Relaxed structures from a DFT study of the reaction GaH(g) + NH2* → NH(GaH2)* (insertion in a surface bond) at a surface Ga atom on otherwise H-covered GaN(0001)

They can include metastable forms and reference structures, such as a clean host or a free molecule. Learned potentials proposed many of the starting structures, and made any amorphous part.

A molecule (GaH), relaxed in r2SCAN+rVV10:
2
GaH
Ga -0.001 0.005 0.833
H 0.001 -0.005 -0.833

A slab (B3F9Ga49H20N49), relaxed in r2SCAN+rVV10 with the first 45 atoms held:
130
Lattice="11.0051 0 0 -5.5026 9.5307 0 0 0 27.5" pbc="T T F"
F 3.091 1.156 6
F 8.459 2.099 6
F -0.544 3.099 6
F -2.412 4.332 6
F 2.956 5.276 6
F 4.958 6.276 6
F 3.091 7.509 6
F -2.546 8.453 6
F -0.544 9.453 6
B 3.668 0 6.457
B -1.834 3.177 6.457
B 3.668 6.354 6.457
H 9.171 0 6.987
H 0.917 1.588 6.987
H 6.42 1.588 6.987
H 3.668 3.177 6.987
H 0.917 4.765 6.987
H 6.42 4.765 6.987
H -1.834 6.354 6.987
H -4.585 7.942 6.987
H 0.917 7.942 6.987
N 3.668 0 7.997
N 9.171 0 7.997
N 0.917 1.588 7.997
N 6.42 1.588 7.997
N -1.834 3.177 7.997
N 3.668 3.177 7.997
N 0.917 4.765 7.997
N 6.42 4.765 7.997
N -1.834 6.354 7.997
N 3.668 6.354 7.997
N -4.585 7.942 7.997
N 0.917 7.942 7.997
Ga 1.834 0 8.635
Ga 7.337 0 8.635
Ga -0.917 1.588 8.635
Ga 4.586 1.588 8.635
Ga 1.834 3.177 8.635
Ga 7.337 3.177 8.635
Ga -0.917 4.765 8.635
Ga 4.585 4.765 8.635
Ga -3.668 6.354 8.635
Ga 1.834 6.354 8.635
Ga -0.917 7.942 8.635
Ga 4.585 7.942 8.635
N 4.59 1.594 10.574
N 10.088 1.586 10.581
N 1.835 3.177 10.567
N 7.334 3.177 10.582
N -0.917 4.771 10.584
N 4.588 4.763 10.582
N -3.664 6.352 10.566
N 1.828 6.357 10.584
N -0.912 7.935 10.572
N 4.585 7.947 10.58
N -3.675 9.529 10.574
N 1.833 9.528 10.568
Ga 9.167 0.001 11.226
Ga 0.918 1.586 11.222
Ga 6.42 1.586 11.227
Ga -1.833 3.178 11.227
Ga 3.671 3.173 11.225
Ga 0.916 4.766 11.221
Ga 6.423 4.767 11.225
Ga -1.832 6.362 11.238
Ga 3.666 6.355 11.224
Ga 0.909 7.946 11.239
Ga 6.421 7.938 11.221
Ga -1.83 9.527 11.21
N 6.424 7.928 13.15
N -1.829 9.526 13.145
N 9.166 0.003 13.168
N 0.923 1.588 13.158
N 6.424 1.578 13.16
N -1.831 3.178 13.201
N 3.666 3.17 13.163
N 0.918 4.763 13.161
N 6.424 4.769 13.165
N -1.836 6.37 13.178
N 3.664 6.355 13.195
N 0.904 7.954 13.178
Ga -0.896 1.563 13.801
Ga 4.588 1.57 13.814
Ga 1.833 3.176 13.817
Ga 7.305 3.17 13.801
Ga 4.599 4.741 13.79
Ga -0.906 4.802 13.805
Ga 1.796 6.363 13.802
Ga 4.608 7.97 13.798
Ga -3.657 9.515 13.793
Ga -3.665 6.356 13.854
Ga -0.928 7.961 13.871
Ga 1.831 9.53 13.857
N 4.603 1.588 15.727
N 1.834 3.175 15.749
N -3.682 9.502 15.693
N 7.342 0.001 15.774
N -0.895 1.573 15.793
N 7.32 3.179 15.766
N -0.898 4.793 15.771
N 4.594 4.753 15.774
N 7.336 6.348 15.771
N 1.801 6.353 15.768
N -0.93 7.962 15.806
N 4.592 7.964 15.76
Ga -1.83 3.188 16.039
Ga 3.657 6.365 16.027
Ga 0.969 1.553 16.377
Ga 3.671 3.145 16.365
Ga 3.64 0.016 16.498
Ga 6.411 1.566 16.485
Ga 0.927 4.748 16.499
Ga 6.443 4.79 16.512
Ga -1.85 6.383 16.526
Ga -4.563 7.941 16.483
Ga 0.899 7.971 16.525
Ga 3.639 9.522 16.527
H 1.224 1.473 18.009
H 6.376 1.623 18.045
H -4.582 7.999 18.038
H 9.203 0.006 18.076
H 0.969 4.706 18.059
H 6.376 4.726 18.066
H -1.842 6.308 18.076
H 0.952 7.929 18.076
N 3.58 2.911 18.308
Ga 2.966 0.971 18.639
H 4.497 3.045 18.731
H 2.949 3.566 18.762
H 2.619 0.853 20.142

A slab (B3F9Ga49H20N49), relaxed in r2SCAN+rVV10 with the first 45 atoms held:
130
Lattice="11.0051 0 0 -5.5026 9.5307 0 0 0 27.5" pbc="T T F"
F 3.091 1.156 6
F 8.459 2.099 6
F -0.544 3.099 6
F -2.412 4.332 6
F 2.956 5.276 6
F 4.958 6.276 6
F 3.091 7.509 6
F -2.546 8.453 6
F -0.544 9.453 6
B 3.668 0 6.457
B -1.834 3.177 6.457
B 3.668 6.354 6.457
H 9.171 0 6.987
H 0.917 1.588 6.987
H 6.42 1.588 6.987
H 3.668 3.177 6.987
H 0.917 4.765 6.987
H 6.42 4.765 6.987
H -1.834 6.354 6.987
H -4.585 7.942 6.987
H 0.917 7.942 6.987
N 3.668 0 7.997
N 9.171 0 7.997
N 0.917 1.588 7.997
N 6.42 1.588 7.997
N -1.834 3.177 7.997
N 3.668 3.177 7.997
N 0.917 4.765 7.997
N 6.42 4.765 7.997
N -1.834 6.354 7.997
N 3.668 6.354 7.997
N -4.585 7.942 7.997
N 0.917 7.942 7.997
Ga 1.834 0 8.635
Ga 7.337 0 8.635
Ga -0.917 1.588 8.635
Ga 4.586 1.588 8.635
Ga 1.834 3.177 8.635
Ga 7.337 3.177 8.635
Ga -0.917 4.765 8.635
Ga 4.585 4.765 8.635
Ga -3.668 6.354 8.635
Ga 1.834 6.354 8.635
Ga -0.917 7.942 8.635
Ga 4.585 7.942 8.635
N -0.914 1.585 10.582
N 4.588 1.593 10.576
N 1.833 3.175 10.566
N 7.333 3.177 10.582
N -0.916 4.77 10.582
N 4.589 4.763 10.582
N -3.667 6.355 10.568
N 1.83 6.354 10.582
N -0.914 7.936 10.574
N 4.589 7.946 10.582
N -3.675 9.529 10.574
N 1.834 9.529 10.566
Ga 9.169 0 11.223
Ga 0.921 1.583 11.23
Ga 6.419 1.587 11.224
Ga -1.833 3.177 11.225
Ga 3.667 3.176 11.223
Ga 0.917 4.764 11.223
Ga 6.423 4.769 11.225
Ga -1.834 6.359 11.232
Ga 3.668 6.356 11.223
Ga -4.581 7.945 11.233
Ga 0.912 7.944 11.229
Ga -1.837 9.527 11.215
N 9.165 0 13.161
N 0.927 1.584 13.167
N 6.42 1.58 13.16
N -1.833 3.177 13.196
N 3.66 3.176 13.159
N 0.918 4.76 13.161
N 6.426 4.771 13.166
N -1.839 6.362 13.169
N 3.668 6.357 13.193
N -4.574 7.942 13.169
N 0.91 7.95 13.165
N -1.838 9.524 13.154
Ga -0.896 1.56 13.801
Ga 4.579 1.578 13.795
Ga 1.829 3.173 13.837
Ga 7.307 3.172 13.796
Ga 4.599 4.742 13.788
Ga -0.906 4.798 13.803
Ga 1.799 6.359 13.798
Ga -0.922 7.948 13.842
Ga 4.608 7.972 13.801
Ga -3.659 9.528 13.844
Ga 1.832 9.526 13.841
Ga -3.664 6.359 13.856
N 4.584 1.596 15.712
N -0.903 1.564 15.765
N 1.83 3.174 15.76
N 7.317 3.174 15.775
N -0.901 4.785 15.767
N 4.599 4.753 15.766
N -3.668 6.351 15.772
N 1.807 6.353 15.762
N -0.915 7.938 15.767
N 4.596 7.969 15.764
N -3.668 9.527 15.773
N 1.833 9.528 15.762
Ga -1.824 3.175 16.033
Ga 3.663 6.367 16.024
Ga 3.676 0.002 16.407
Ga 6.397 1.559 16.421
Ga 3.659 3.153 16.382
Ga 9.144 0.001 16.516
Ga 0.938 1.579 16.5
Ga 0.93 4.746 16.506
Ga 6.441 4.795 16.507
Ga -1.845 6.375 16.515
Ga -4.563 7.939 16.515
Ga 0.902 7.959 16.509
H 3.799 0.141 18.017
H 6.239 1.548 18.027
H 9.158 0.02 18.067
H 0.938 1.618 18.058
H 6.378 4.719 18.063
H 0.95 4.752 18.061
H -1.829 6.332 18.066
H 6.393 7.928 18.066
H 0.931 7.954 18.062
N 3.751 3.054 18.323
H 2.811 3.138 18.709
H 4.271 3.853 18.684
Ga 4.665 1.358 19.349
